Relaxed point defects in BN (F-43m)

Each is one defect in a periodic cell, named by the atoms that it adds and removes. Nearby atoms may have rearranged, and its site needn't be the most stable one. Unless it was free, the lattice is the bulk crystal's, which may come from another functional.

Pt in place of one B atom (B63N64Pt, charge +1), loosely relaxed in r2SCAN:
128
Lattice="-7.2195 0 7.2195 0 7.2195 7.2195 -7.2195 7.2195 0" pbc="T T T"
B -1.901 1.903 0.004
B -3.61 3.61 0.007
B -5.318 5.316 0.004
B -1.837 0.01 1.827
B -3.624 1.809 1.822
B -0.01 1.839 1.828
B -5.409 3.593 1.822
B -1.81 3.625 1.823
B -7.209 5.379 1.829
B -3.595 5.409 1.822
B -5.382 7.208 1.827
N -2.71 2.708 2.717
N -4.51 4.509 2.717
N -6.317 6.316 2.7
N -8.122 8.121 2.699
B -5.413 1.805 3.632
B -7.219 3.621 3.604
B -3.61 3.609 3.619
B -9.022 5.416 3.609
B -5.412 5.412 3.615
B -1.806 5.414 3.632
B -10.817 7.219 3.603
B -7.219 7.219 3.609
B -3.621 7.218 3.604
B -9.026 9.025 3.615
B -5.417 9.022 3.608
B -7.22 10.817 3.603
N -4.513 2.705 4.524
N -6.318 4.516 4.512
N -2.706 4.512 4.524
N -8.121 6.317 4.507
N -4.517 6.318 4.512
N -9.922 8.119 4.512
N -6.318 8.121 4.506
N -8.12 9.921 4.512
B -7.275 1.901 5.384
B -9.044 3.636 5.412
B -5.415 3.619 5.415
B -10.803 5.394 5.412
B -7.221 5.419 5.417
B -3.618 5.417 5.415
B -12.541 7.163 5.385
B -9.019 7.217 5.417
B -5.419 7.221 5.417
B -1.899 7.275 5.384
B -10.82 9.021 5.416
B -7.218 9.019 5.417
B -3.637 9.044 5.413
B -9.023 10.819 5.415
B -5.395 10.802 5.412
B -7.164 12.537 5.384
N -6.329 2.719 6.321
N -8.126 4.517 6.317
N -4.514 4.516 6.316
N -9.921 6.312 6.317
N -6.318 6.319 6.318
N -2.717 6.329 6.323
N -11.722 8.108 6.323
N -8.12 8.119 6.318
N -4.518 8.126 6.318
N -9.923 9.922 6.317
N -6.313 9.92 6.317
N -8.109 11.718 6.322
B -5.376 1.844 7.22
B -7.229 3.626 7.23
B -3.61 3.609 7.21
B -9.023 5.416 7.228
B -5.42 5.419 7.223
B -10.814 7.208 7.23
B -7.219 7.219 7.225
B -3.625 7.23 7.231
B -9.019 9.018 7.223
B -5.416 9.023 7.229
B -7.208 10.812 7.231
B -9.062 12.593 7.22
N -8.136 2.729 8.129
N -9.924 4.515 8.134
N -6.32 4.518 8.127
N -11.712 6.302 8.128
N -8.121 6.318 8.128
N -4.518 6.319 8.126
N -9.922 8.118 8.127
N -6.318 8.12 8.128
N -2.726 8.135 8.128
N -11.714 9.944 8.12
N -8.119 9.92 8.126
N -4.514 9.923 8.134
N -9.944 11.713 8.12
N -6.302 11.71 8.129
N -13.422 8.238 8.235
N -8.236 13.418 8.235
B -5.415 3.618 9.023
B -7.222 5.42 9.035
B -3.618 5.415 9.023
B -9.019 7.216 9.034
B -5.42 7.221 9.034
B -10.82 9.023 9.023
B -7.216 9.018 9.034
B -9.023 10.819 9.023
N -8.122 4.521 9.943
N -9.919 6.317 9.942
N -6.318 6.317 9.939
N -11.722 8.121 9.929
N -8.12 8.12 9.939
N -4.52 8.121 9.943
N -13.537 9.936 9.929
N -9.929 9.929 9.916
N -6.318 9.918 9.943
N -11.73 11.729 9.916
N -8.121 11.721 9.93
N -9.936 13.536 9.929
B -7.219 7.219 10.848
B -9.035 9.036 10.812
B -10.83 10.829 10.82
B -12.623 12.621 10.813
N -9.973 8.14 11.693
N -11.736 9.922 11.716
N -8.139 9.973 11.693
N -13.52 11.684 11.692
N -9.923 11.735 11.715
N -11.686 13.518 11.693
N -8.104 6.333 11.777
N -6.335 8.104 11.777
N -8.406 8.41 13.4
N -13.253 13.248 13.402
N -9.987 9.986 13.537
N -11.672 11.671 13.537
Pt -7.219 7.217 14.209

Pt in place of one B atom (B63N64Pt, charge +3), loosely relaxed in r2SCAN:
128
Lattice="-7.2195 0 7.2195 0 7.2195 7.2195 -7.2195 7.2195 0" pbc="T T T"
B -1.874 1.872 0.006
B -3.612 3.61 0.009
B -5.352 5.35 0.005
Pt -7.221 7.218 0.049
B -3.623 1.814 1.812
B -5.408 3.598 1.812
B -1.816 3.619 1.814
B -3.601 5.404 1.813
B -1.884 0.012 1.873
B -0.011 1.882 1.874
B -5.342 7.207 1.871
N -2.711 2.708 2.705
N -4.516 4.511 2.704
N -6.324 6.32 2.702
N -8.12 8.118 2.701
B -3.616 0.018 3.614
B -5.407 1.814 3.597
B -1.816 1.816 3.618
B -7.208 3.606 3.614
B -3.613 3.61 3.608
B -0.019 3.613 3.613
B -9.03 5.41 3.634
B -5.407 5.405 3.619
B -1.816 5.405 3.598
B -7.221 7.22 3.625
B -3.609 7.202 3.613
B -5.412 9.028 3.632
N -4.514 2.709 4.507
N -6.317 4.512 4.51
N -2.711 4.51 4.508
N -8.124 6.318 4.51
N -4.516 6.315 4.511
N -9.928 8.126 4.509
N -6.319 8.123 4.51
N -8.126 9.926 4.51
B -5.359 0.02 5.35
B -0.019 5.354 5.347
B -1.867 7.199 5.349
B -3.601 1.815 5.403
B -7.206 1.862 5.35
B -9.029 3.627 5.416
B -5.407 3.621 5.404
B -1.816 3.599 5.402
B -10.814 5.411 5.416
B -7.22 5.418 5.418
B -3.623 5.405 5.402
B -9.023 7.222 5.418
B -5.422 7.218 5.418
B -7.226 9.02 5.419
B -3.629 9.026 5.417
B -5.413 10.814 5.416
N -6.319 2.709 6.314
N -8.122 4.512 6.317
N -4.514 4.513 6.312
N -9.928 6.319 6.316
N -6.319 6.316 6.314
N -2.713 6.316 6.315
N -11.731 8.122 6.314
N -8.125 8.122 6.315
N -4.516 8.121 6.316
N -9.929 9.927 6.31
N -6.32 9.927 6.314
N -8.124 11.73 6.315
B -5.349 1.872 7.193
B -7.219 3.627 7.219
B -3.612 3.609 7.194
B -1.877 5.346 7.194
B -9.023 5.418 7.222
B -5.422 5.418 7.218
B -10.814 7.221 7.218
B -7.222 7.219 7.219
B -3.631 7.218 7.219
B -9.023 9.021 7.216
B -5.423 9.02 7.221
B -7.223 10.811 7.218
N -8.12 2.707 8.117
N -9.928 4.512 8.122
N -6.318 4.513 8.122
N -11.732 6.319 8.117
N -8.125 6.317 8.12
N -4.515 6.316 8.121
N -9.927 8.122 8.12
N -6.32 8.122 8.12
N -2.711 8.118 8.116
N -8.125 9.926 8.12
N -4.515 9.925 8.12
N -11.706 9.953 8.134
N -9.957 11.703 8.134
N -6.323 11.731 8.117
N -13.354 8.306 8.29
N -8.313 13.353 8.29
B -5.415 3.632 9.031
B -7.225 5.42 9.02
B -3.635 5.412 9.03
B -9.023 7.216 9.021
B -5.422 7.222 9.02
B -10.807 9.026 9.03
B -7.22 9.02 9.02
B -9.029 10.805 9.031
B -7.214 12.559 9.092
N -8.126 4.513 9.923
N -9.929 6.314 9.924
N -6.319 6.316 9.925
N -8.123 8.121 9.925
N -4.515 8.123 9.923
N -9.929 9.926 9.93
N -6.318 9.926 9.924
N -11.736 11.734 9.928
N -11.704 8.131 9.954
N -13.529 9.957 9.956
N -8.134 11.702 9.954
N -9.96 13.526 9.956
B -5.416 5.413 10.815
B -7.221 7.218 10.811
B -9.027 9.025 10.812
B -10.834 10.83 10.832
N -8.124 6.317 11.725
N -9.948 8.13 11.711
N -6.32 8.123 11.725
N -11.733 9.927 11.735
N -8.132 9.944 11.712
N -13.532 11.711 11.71
N -9.93 11.729 11.733
N -11.715 13.528 11.712
N -8.277 8.269 13.376
N -13.39 13.389 13.374
N -9.951 9.948 13.531
N -11.713 11.711 13.532

Pt in place of one B atom (B63N64Pt, charge -1, atomic moments summing to 1.6 μB), loosely relaxed in r2SCAN:
128
Lattice="-7.2195 0 7.2195 0 7.2195 7.2195 -7.2195 7.2195 0" pbc="T T T"
B -1.804 3.616 1.811
N -2.708 2.704 2.71
N -4.512 4.511 2.709
N -6.32 6.32 2.704
N -8.118 8.118 2.705
B -3.61 3.609 3.613
B -5.418 5.419 3.608
B -7.219 7.219 3.605
B -9.02 9.019 3.609
N -4.512 2.703 4.515
N -6.315 4.515 4.511
N -2.706 4.512 4.516
N -8.122 6.317 4.512
N -4.515 6.315 4.512
N -9.925 8.121 4.511
N -6.317 8.121 4.512
N -8.122 9.923 4.511
B -9.036 3.623 5.412
B -5.417 3.612 5.417
B -7.22 5.413 5.414
B -3.609 5.421 5.418
B -9.025 7.218 5.415
B -5.414 7.22 5.415
B -10.829 9.017 5.42
B -7.219 9.024 5.415
B -9.02 10.825 5.418
N -6.32 2.718 6.318
N -8.122 4.516 6.318
N -4.511 4.515 6.314
N -9.924 6.315 6.317
N -6.317 6.317 6.317
N -2.713 6.322 6.321
N -11.727 8.116 6.321
N -8.121 8.12 6.318
N -4.516 8.123 6.317
N -9.927 9.924 6.316
N -6.315 9.922 6.316
N -8.117 11.72 6.319
B -7.223 3.609 7.224
B -9.027 5.412 7.223
B -5.413 5.414 7.222
B -10.83 7.215 7.224
B -7.219 7.218 7.222
B -3.609 7.224 7.224
B -9.025 9.024 7.222
B -5.412 9.025 7.224
B -12.603 9.058 7.247
B -10.83 10.829 7.223
B -7.215 10.826 7.224
B -9.055 12.599 7.247
N -8.127 2.723 8.125
N -9.926 4.514 8.129
N -6.318 4.517 8.122
N -11.721 6.314 8.123
N -8.121 6.317 8.123
N -4.515 6.317 8.123
N -9.923 8.121 8.123
N -6.318 8.12 8.122
N -2.717 8.124 8.123
N -8.122 9.922 8.123
N -4.513 9.924 8.128
N -11.702 9.958 8.124
N -9.957 11.699 8.123
N -6.313 11.715 8.125
N -13.354 8.307 8.309
N -8.301 13.349 8.308
B -5.411 3.619 9.03
B -10.826 5.418 9.028
B -7.22 5.414 9.031
B -9.024 7.219 9.03
B -5.414 7.219 9.03
B -10.822 9.028 9.029
B -7.219 9.023 9.03
B -3.614 9.019 9.027
B -9.029 10.819 9.031
B -5.417 10.821 9.029
B -10.836 12.629 9.029
B -12.603 7.244 9.051
B -14.416 9.056 9.05
B -7.242 12.601 9.051
B -9.053 14.414 9.051
N -8.124 4.517 9.933
N -9.923 6.316 9.931
N -6.316 6.316 9.927
N -8.123 8.122 9.927
N -4.515 8.121 9.932
N -9.929 9.927 9.924
N -6.317 9.922 9.932
N -11.73 11.731 9.924
N -11.701 8.125 9.954
N -13.534 9.956 9.953
N -8.124 11.7 9.953
N -9.955 13.533 9.953
B -9.019 5.422 10.839
B -10.833 7.225 10.828
B -7.219 7.219 10.838
B -12.631 9.028 10.835
B -9.032 9.033 10.82
B -5.421 9.016 10.839
B -14.433 10.824 10.826
B -10.829 10.829 10.828
B -7.226 10.833 10.828
B -12.627 12.624 10.821
B -9.027 12.629 10.835
B -10.825 14.43 10.828
N -8.115 6.324 11.737
N -9.969 8.13 11.69
N -6.324 8.115 11.739
N -11.732 9.924 11.725
N -8.129 9.969 11.691
N -13.53 11.688 11.692
N -9.926 11.733 11.726
N -11.691 13.527 11.693
B -9.073 7.266 12.605
B -10.841 9.036 12.632
B -7.265 9.075 12.607
B -12.621 10.815 12.63
B -14.394 12.583 12.607
B -10.818 12.62 12.632
B -12.587 14.392 12.607
N -8.377 8.381 13.339
N -13.284 13.277 13.344
N -9.975 9.976 13.537
N -11.684 11.681 13.538
Pt -7.223 7.224 14.327
B -9.073 9.076 14.417
B -10.828 10.829 14.436
B -12.585 12.581 14.419

Pt in place of one B atom (B63N64Pt, charge -3), loosely relaxed in r2SCAN:
128
Lattice="-7.2195 0 7.2195 0 7.2195 7.2195 -7.2195 7.2195 0" pbc="T T T"
N -2.71 2.703 2.702
N -4.517 4.51 2.701
N -6.322 6.315 2.718
N -8.126 8.116 2.718
B -3.614 3.607 3.607
B -5.427 5.419 3.606
B -7.224 7.216 3.601
B -9.019 9.014 3.606
N -4.517 2.703 4.508
N -6.32 4.511 4.51
N -2.71 4.51 4.508
N -8.128 6.312 4.51
N -4.519 6.313 4.509
N -9.928 8.119 4.509
N -6.319 8.12 4.511
N -8.126 9.922 4.51
B -5.426 3.606 5.42
B -7.227 5.409 5.409
B -3.613 5.419 5.419
B -9.031 7.213 5.41
B -5.415 7.22 5.409
B -10.833 9.014 5.42
B -7.22 9.024 5.409
B -9.019 10.827 5.42
N -6.321 2.722 6.314
N -8.128 4.511 6.311
N -4.517 4.51 6.312
N -9.929 6.312 6.311
N -6.32 6.314 6.313
N -2.73 6.313 6.313
N -11.717 8.119 6.313
N -8.125 8.119 6.314
N -4.518 8.12 6.312
N -9.929 9.923 6.312
N -6.319 9.921 6.311
N -8.125 11.71 6.315
B -7.223 3.6 7.218
B -9.031 5.409 7.214
B -5.415 5.408 7.22
B -10.839 7.217 7.217
B -7.223 7.216 7.217
B -3.606 7.216 7.218
B -12.631 9.028 7.248
B -9.032 9.024 7.22
B -5.415 9.024 7.214
B -10.834 10.825 7.228
B -7.223 10.832 7.218
B -9.036 12.623 7.249
N -8.125 2.719 8.115
N -9.928 4.511 8.118
N -6.319 4.512 8.12
N -11.718 6.315 8.118
N -8.125 6.314 8.117
N -4.518 6.312 8.12
N -9.928 8.12 8.12
N -6.322 8.118 8.116
N -2.727 8.118 8.118
N -8.128 9.92 8.12
N -4.518 9.923 8.118
N -11.699 9.959 8.117
N -9.968 11.692 8.116
N -6.323 11.713 8.116
N -13.315 8.349 8.354
N -8.353 13.304 8.353
B -9.02 3.606 9.015
B -10.832 5.419 9.015
B -7.22 5.409 9.026
B -12.631 7.248 9.03
B -9.031 7.22 9.025
B -5.415 7.213 9.024
B -14.413 9.03 9.032
B -10.833 9.029 9.031
B -7.226 9.024 9.025
B -3.615 9.014 9.015
B -12.63 10.826 9.03
B -9.036 10.826 9.03
B -5.427 10.826 9.014
B -10.833 12.623 9.03
B -7.254 12.624 9.031
B -9.037 14.403 9.031
N -8.127 4.511 9.92
N -9.929 6.313 9.921
N -6.318 6.312 9.92
N -8.128 8.121 9.92
N -4.517 8.119 9.921
N -9.931 9.925 9.924
N -6.32 9.922 9.92
N -11.735 11.728 9.923
N -11.697 8.118 9.961
N -13.54 9.963 9.962
N -8.126 11.689 9.962
N -9.97 13.533 9.962
B -9.02 5.42 10.827
B -10.834 7.229 10.827
B -7.223 7.216 10.832
B -12.63 9.028 10.827
B -9.036 9.029 10.827
B -5.427 9.013 10.827
B -14.43 10.826 10.827
B -10.833 10.826 10.828
B -7.236 10.826 10.828
B -12.63 12.623 10.828
B -9.036 12.623 10.827
B -10.833 14.423 10.828
N -8.125 6.316 11.709
N -9.968 8.117 11.69
N -6.322 8.117 11.709
N -11.735 9.924 11.727
N -8.125 9.962 11.688
N -13.541 11.689 11.688
N -9.931 11.727 11.726
N -11.697 13.534 11.689
B -9.037 7.248 12.626
B -10.833 9.029 12.624
B -7.253 9.028 12.627
B -12.629 10.826 12.624
B -9.036 10.826 12.624
B -14.413 12.624 12.627
B -10.833 12.622 12.624
B -12.631 14.405 12.627
N -8.364 8.359 13.301
N -13.3 13.291 13.298
N -9.971 9.964 13.532
N -11.694 11.688 13.533
Pt -7.223 7.215 14.413
B -9.036 9.028 14.405
B -10.833 10.826 14.421
B -12.632 12.626 14.407

Pt in place of one B atom (B63N64Pt, charge -2, atomic moments summing to 0.8 μB), loosely relaxed in r2SCAN:
128
Lattice="-7.2195 0 7.2195 0 7.2195 7.2195 -7.2195 7.2195 0" pbc="T T T"
N -2.707 2.706 2.708
N -4.512 4.512 2.707
N -6.317 6.316 2.723
N -8.122 8.122 2.724
B -3.61 3.609 3.612
B -5.418 5.418 3.615
B -7.219 7.219 3.611
B -9.021 9.02 3.615
N -4.513 2.706 4.515
N -6.315 4.512 4.516
N -2.706 4.513 4.515
N -8.123 6.315 4.516
N -4.512 6.315 4.516
N -9.927 8.123 4.516
N -6.315 8.123 4.516
N -8.124 9.926 4.515
B -5.42 3.607 5.424
B -7.221 5.411 5.415
B -3.605 5.421 5.423
B -9.028 7.217 5.416
B -5.411 7.221 5.415
B -10.833 9.018 5.424
B -7.218 9.026 5.415
B -9.019 10.831 5.423
N -6.32 2.714 6.32
N -8.123 4.514 6.315
N -4.511 4.513 6.317
N -9.925 6.315 6.315
N -6.317 6.317 6.318
N -2.71 6.32 6.322
N -11.728 8.117 6.321
N -8.122 8.121 6.318
N -4.514 8.123 6.316
N -9.927 9.925 6.318
N -6.315 9.925 6.315
N -8.119 11.724 6.32
B -7.221 3.604 7.222
B -9.028 5.411 7.22
B -5.412 5.412 7.223
B -10.836 7.216 7.222
B -7.219 7.219 7.222
B -3.603 7.221 7.222
B -9.027 9.025 7.224
B -5.411 9.027 7.22
B -10.829 10.829 7.229
B -7.217 10.834 7.223
B -12.618 9.044 7.258
B -9.039 12.613 7.258
N -8.121 2.72 8.12
N -9.926 4.513 8.123
N -6.316 4.514 8.123
N -11.722 6.318 8.119
N -8.122 6.317 8.121
N -4.514 6.315 8.123
N -9.925 8.122 8.123
N -6.317 8.121 8.12
N -2.717 8.12 8.119
N -8.123 9.924 8.123
N -4.513 9.925 8.123
N -11.701 9.957 8.127
N -9.957 11.7 8.126
N -6.317 11.718 8.12
N -13.347 8.322 8.353
N -8.312 13.334 8.354
B -9.02 3.609 9.019
B -10.83 5.418 9.019
B -7.219 5.412 9.028
B -9.027 7.22 9.028
B -5.412 7.218 9.027
B -10.825 9.027 9.034
B -7.22 9.026 9.027
B -3.608 9.019 9.018
B -12.631 10.833 9.035
B -9.027 10.824 9.035
B -5.418 10.828 9.019
B -10.833 12.63 9.034
B -12.617 7.243 9.051
B -14.417 9.045 9.052
B -7.242 12.611 9.052
B -9.041 14.415 9.051
N -8.125 4.513 9.924
N -9.927 6.314 9.924
N -6.314 6.314 9.922
N -8.123 8.123 9.922
N -4.512 8.123 9.924
N -9.929 9.928 9.925
N -6.314 9.925 9.924
N -11.73 11.73 9.924
N -11.696 8.121 9.961
N -13.538 9.963 9.962
N -8.12 11.694 9.963
N -9.962 13.536 9.961
B -9.019 5.42 10.83
B -10.831 7.226 10.83
B -7.219 7.219 10.833
B -12.628 9.031 10.834
B -9.032 9.033 10.823
B -5.42 9.018 10.83
B -14.431 10.826 10.828
B -10.83 10.829 10.83
B -7.227 10.831 10.829
B -12.627 12.624 10.825
B -9.03 12.627 10.834
B -10.827 14.431 10.829
N -8.121 6.318 11.716
N -9.968 8.124 11.689
N -6.318 8.12 11.715
N -11.731 9.926 11.728
N -8.123 9.97 11.687
N -13.536 11.687 11.686
N -9.927 11.731 11.728
N -11.69 13.534 11.689
B -9.047 7.26 12.603
B -10.834 9.033 12.629
B -7.258 9.052 12.602
B -12.624 10.824 12.627
B -9.033 10.834 12.628
B -14.4 12.606 12.602
B -10.825 12.624 12.629
B -12.611 14.398 12.603
N -8.356 8.367 13.293
N -13.303 13.291 13.294
N -9.968 9.967 13.534
N -11.69 11.689 13.535
Pt -7.22 7.218 14.412
B -9.038 9.042 14.405
B -10.828 10.828 14.427
B -12.621 12.616 14.404

Pt in place of one B atom (B63N64Pt, atomic moments summing to 0.8 μB), loosely relaxed in r2SCAN:
128
Lattice="-7.2195 0 7.2195 0 7.2195 7.2195 -7.2195 7.2195 0" pbc="T T T"
B -1.889 1.89 0.001
B -3.608 3.611 0.007
B -5.328 5.329 0.002
B -3.621 1.804 1.818
B -5.414 3.598 1.82
B -1.803 3.622 1.82
B -3.597 5.416 1.819
N -2.708 2.708 2.713
N -4.509 4.511 2.714
N -6.32 6.32 2.695
N -8.118 8.119 2.695
B -5.416 1.801 3.629
B -7.222 3.619 3.607
B -3.61 3.608 3.618
B -9.023 5.415 3.61
B -5.417 5.416 3.607
B -1.799 5.42 3.632
B -10.819 7.216 3.608
B -7.218 7.22 3.602
B -3.618 7.223 3.606
B -9.019 9.023 3.608
B -7.214 10.819 3.603
N -4.513 2.705 4.522
N -6.318 4.518 4.511
N -2.706 4.514 4.519
N -8.119 6.319 4.507
N -4.517 6.317 4.509
N -9.919 8.122 4.51
N -6.317 8.121 4.508
N -8.119 9.922 4.511
B -7.271 1.884 5.395
B -9.042 3.632 5.413
B -5.416 3.619 5.417
B -10.806 5.397 5.414
B -7.221 5.419 5.416
B -3.615 5.42 5.416
B -12.554 7.168 5.394
B -9.019 7.218 5.415
B -5.416 7.221 5.415
B -1.885 7.272 5.393
B -10.819 9.021 5.417
B -7.217 9.021 5.415
B -3.629 9.042 5.415
B -9.02 10.823 5.416
B -5.395 10.808 5.415
B -7.165 12.551 5.393
N -6.325 2.725 6.32
N -8.124 4.517 6.317
N -4.513 4.517 6.315
N -9.92 6.314 6.317
N -6.317 6.319 6.317
N -2.721 6.325 6.323
N -11.715 8.114 6.321
N -8.119 8.12 6.318
N -4.518 8.127 6.318
N -9.922 9.925 6.316
N -6.312 9.921 6.318
N -8.112 11.715 6.322
B -7.226 3.622 7.229
B -3.612 3.607 7.218
B -9.022 5.416 7.227
B -5.417 5.417 7.223
B -10.816 7.213 7.228
B -7.219 7.219 7.224
B -3.62 7.228 7.228
B -9.021 9.021 7.223
B -5.415 9.024 7.229
B -12.596 9.063 7.233
B -7.211 10.817 7.23
B -9.063 12.593 7.235
N -8.132 2.728 8.128
N -9.921 4.516 8.135
N -6.317 4.518 8.127
N -11.71 6.308 8.127
N -8.12 6.318 8.128
N -4.516 6.317 8.126
N -9.92 8.12 8.127
N -6.318 8.12 8.128
N -2.726 8.131 8.129
N -8.121 9.92 8.126
N -4.514 9.925 8.134
N -11.707 9.951 8.12
N -9.955 11.702 8.117
N -6.306 11.711 8.129
N -13.38 8.278 8.255
N -8.275 13.381 8.251
B -7.208 1.836 9.041
B -5.409 3.618 9.027
B -7.219 5.418 9.034
B -3.615 5.411 9.026
B -12.603 7.23 9.041
B -9.019 7.219 9.034
B -5.417 7.219 9.033
B -1.833 7.207 9.041
B -10.82 9.029 9.027
B -7.218 9.021 9.034
B -9.026 10.824 9.026
B -7.231 12.604 9.04
N -8.121 4.522 9.942
N -9.918 6.318 9.941
N -6.315 6.316 9.937
N -11.712 8.124 9.939
N -8.122 8.123 9.937
N -4.518 8.119 9.94
N -13.533 9.943 9.939
N -9.926 9.93 9.921
N -6.318 9.919 9.941
N -11.728 11.73 9.921
N -8.121 11.714 9.94
N -9.945 13.536 9.94
B -7.218 7.219 10.846
B -12.631 9.025 10.831
B -9.032 9.038 10.819
B -10.828 10.828 10.825
B -12.622 12.623 10.819
N -9.969 8.138 11.694
N -11.733 9.923 11.723
N -8.133 9.971 11.698
N -13.521 11.686 11.694
N -9.923 11.735 11.72
N -11.688 13.521 11.697
N -8.105 6.333 11.768
N -6.33 8.108 11.764
N -8.401 8.403 13.395
N -13.254 13.252 13.393
N -9.983 9.986 13.541
N -11.672 11.674 13.541
Pt -7.225 7.22 14.222

Pt in place of one B atom (B63N64Pt, charge +2, atomic moments summing to 0.8 μB), loosely relaxed in r2SCAN:
128
Lattice="-7.2195 0 7.2195 0 7.2195 7.2195 -7.2195 7.2195 0" pbc="T T T"
B -1.885 1.883 0.002
B -3.612 3.61 0.007
B -3.624 1.813 1.817
B -5.411 3.597 1.816
B -1.813 3.621 1.816
B -3.6 5.407 1.816
B -1.864 0.009 1.856
B -0.011 1.864 1.857
B -5.36 7.208 1.857
N -2.711 2.709 2.71
N -4.513 4.51 2.709
N -6.322 6.319 2.703
N -8.122 8.119 2.702
B -3.609 0.009 3.609
B -5.413 1.809 3.61
B -1.812 1.811 3.617
B -7.214 3.614 3.608
B -3.613 3.609 3.614
B -0.01 3.606 3.608
B -9.027 5.414 3.623
B -5.411 5.408 3.617
B -1.811 5.411 3.611
B -7.222 7.219 3.62
B -3.616 7.209 3.609
B -5.416 9.025 3.624
N -4.516 2.706 4.515
N -6.318 4.514 4.512
N -2.708 4.512 4.514
N -8.124 6.318 4.511
N -4.517 6.315 4.511
N -9.927 8.124 4.51
N -6.32 8.121 4.51
N -8.125 9.925 4.511
B -3.602 1.81 5.409
B -7.235 1.878 5.36
B -9.036 3.63 5.413
B -5.412 3.619 5.41
B -1.812 3.599 5.409
B -10.812 5.404 5.412
B -7.221 5.418 5.418
B -3.622 5.408 5.407
B -12.566 7.208 5.361
B -9.024 7.221 5.418
B -5.42 7.219 5.418
B -1.879 7.23 5.361
B -7.223 9.021 5.418
B -3.633 9.033 5.413
B -5.408 10.809 5.412
B -7.21 12.562 5.362
N -6.325 2.712 6.318
N -8.126 4.515 6.316
N -4.516 4.515 6.315
N -9.928 6.315 6.315
N -6.32 6.318 6.316
N -2.715 6.321 6.319
N -11.73 8.117 6.319
N -8.123 8.12 6.316
N -4.517 8.123 6.316
N -9.928 9.925 6.315
N -6.318 9.925 6.315
N -8.119 11.725 6.319
B -5.362 1.862 7.208
B -7.226 3.627 7.223
B -3.613 3.61 7.205
B -9.025 5.418 7.224
B -5.422 5.42 7.22
B -1.861 5.358 7.207
B -10.815 7.216 7.223
B -7.222 7.219 7.222
B -3.628 7.224 7.223
B -9.022 9.019 7.219
B -5.42 9.021 7.224
B -7.218 10.811 7.224
B -5.342 12.556 7.222
N -8.128 2.716 8.12
N -9.927 4.513 8.126
N -6.32 4.515 8.123
N -11.725 6.313 8.121
N -8.124 6.317 8.123
N -4.516 6.318 8.123
N -9.927 8.121 8.123
N -6.32 8.121 8.123
N -2.718 8.125 8.122
N -11.711 9.949 8.128
N -8.125 9.924 8.123
N -4.516 9.925 8.126
N -9.952 11.709 8.126
N -6.316 11.721 8.122
N -13.383 8.281 8.276
N -8.277 13.379 8.272
B -5.416 3.627 9.027
B -7.224 5.42 9.026
B -3.629 5.413 9.026
B -9.022 7.217 9.026
B -5.422 7.221 9.025
B -10.814 9.026 9.028
B -7.22 9.019 9.025
B -9.028 10.812 9.027
B -7.214 12.576 9.075
N -8.125 4.516 9.931
N -9.926 6.317 9.931
N -6.318 6.316 9.931
N -11.712 8.128 9.944
N -8.125 8.123 9.93
N -4.518 8.122 9.93
N -13.533 9.948 9.944
N -9.93 9.929 9.924
N -6.32 9.922 9.931
N -11.733 11.731 9.923
N -8.13 11.71 9.944
N -9.951 13.53 9.944
B -5.411 5.407 10.813
B -7.222 7.219 10.824
B -9.033 9.031 10.812
B -10.832 10.83 10.828
N -8.117 6.324 11.745
N -9.96 8.132 11.702
N -6.327 8.115 11.745
N -11.735 9.925 11.726
N -8.134 9.959 11.7
N -13.53 11.7 11.702
N -9.927 11.733 11.725
N -11.703 13.525 11.702
N -8.337 8.339 13.377
N -13.327 13.32 13.379
N -9.967 9.964 13.533
N -11.697 11.695 13.534
Pt -7.225 7.213 14.387
